Relaxed structures: Fm-3m Al(100) on P4/nmm WO3(001)

13 cells of Al(100) on 4 of WO3(001), with [05-1] along [100]; the film is strained by +4.6% and +4.6% in the plane and −4.3% along its normal. The learned potential PET-MAD placed the film on the substrate, for up to three pairs of terminations. DFT then relaxed up to 6 Å on each side of the interface, with the rest of the substrate held and the rest of the film rigid, and the same atoms of each slab alone.

The strained slab of Fm-3m Al(100) alone (Al78), relaxed in r2SCAN+rVV10:
78
Lattice="10.6049 0 0 0 10.6049 0 0 0 23.04" pbc="T T F"
Al 6.338 0.239 6.727
Al 10.416 1.055 6.727
Al 3.89 1.871 6.727
Al 7.969 2.686 6.727
Al 1.443 3.502 6.727
Al 5.522 4.318 6.727
Al 9.601 5.134 6.727
Al 3.075 5.949 6.727
Al 7.153 6.765 6.727
Al 0.627 7.581 6.727
Al 4.706 8.397 6.727
Al 8.785 9.212 6.727
Al 2.259 10.028 6.727
Al 8.377 0.647 8.665
Al 1.851 1.463 8.665
Al 5.93 2.279 8.665
Al 10.009 3.095 8.665
Al 3.482 3.91 8.665
Al 7.561 4.726 8.665
Al 1.035 5.542 8.665
Al 5.114 6.357 8.665
Al 9.193 7.173 8.665
Al 2.667 7.989 8.665
Al 6.746 8.805 8.665
Al 0.219 9.621 8.665
Al 4.298 10.436 8.665
Al 6.337 0.24 10.576
Al 10.416 1.056 10.576
Al 3.89 1.871 10.576
Al 7.969 2.687 10.576
Al 1.443 3.503 10.576
Al 5.522 4.319 10.576
Al 9.601 5.134 10.576
Al 3.074 5.95 10.576
Al 7.153 6.766 10.576
Al 0.627 7.582 10.576
Al 4.706 8.397 10.576
Al 8.785 9.213 10.576
Al 2.259 10.029 10.576
Al 8.377 0.648 12.492
Al 1.85 1.464 12.492
Al 5.929 2.28 12.492
Al 10.008 3.095 12.492
Al 3.482 3.911 12.492
Al 7.561 4.727 12.492
Al 1.035 5.543 12.492
Al 5.114 6.359 12.492
Al 9.192 7.174 12.492
Al 2.666 7.99 12.492
Al 6.745 8.806 12.492
Al 0.219 9.622 12.492
Al 4.298 10.437 12.492
Al 6.339 0.24 14.423
Al 10.418 1.055 14.423
Al 3.892 1.871 14.423
Al 7.971 2.687 14.423
Al 1.444 3.503 14.423
Al 5.523 4.318 14.423
Al 9.602 5.134 14.423
Al 3.076 5.95 14.423
Al 7.155 6.766 14.423
Al 0.629 7.581 14.423
Al 4.707 8.397 14.423
Al 8.786 9.213 14.423
Al 2.26 10.029 14.423
Al 8.377 0.647 16.375
Al 1.851 1.463 16.375
Al 5.929 2.278 16.375
Al 10.008 3.094 16.375
Al 3.482 3.91 16.375
Al 7.561 4.726 16.375
Al 1.035 5.541 16.375
Al 5.114 6.357 16.375
Al 9.192 7.173 16.375
Al 2.666 7.989 16.375
Al 6.745 8.804 16.375
Al 0.219 9.62 16.375
Al 4.298 10.436 16.375
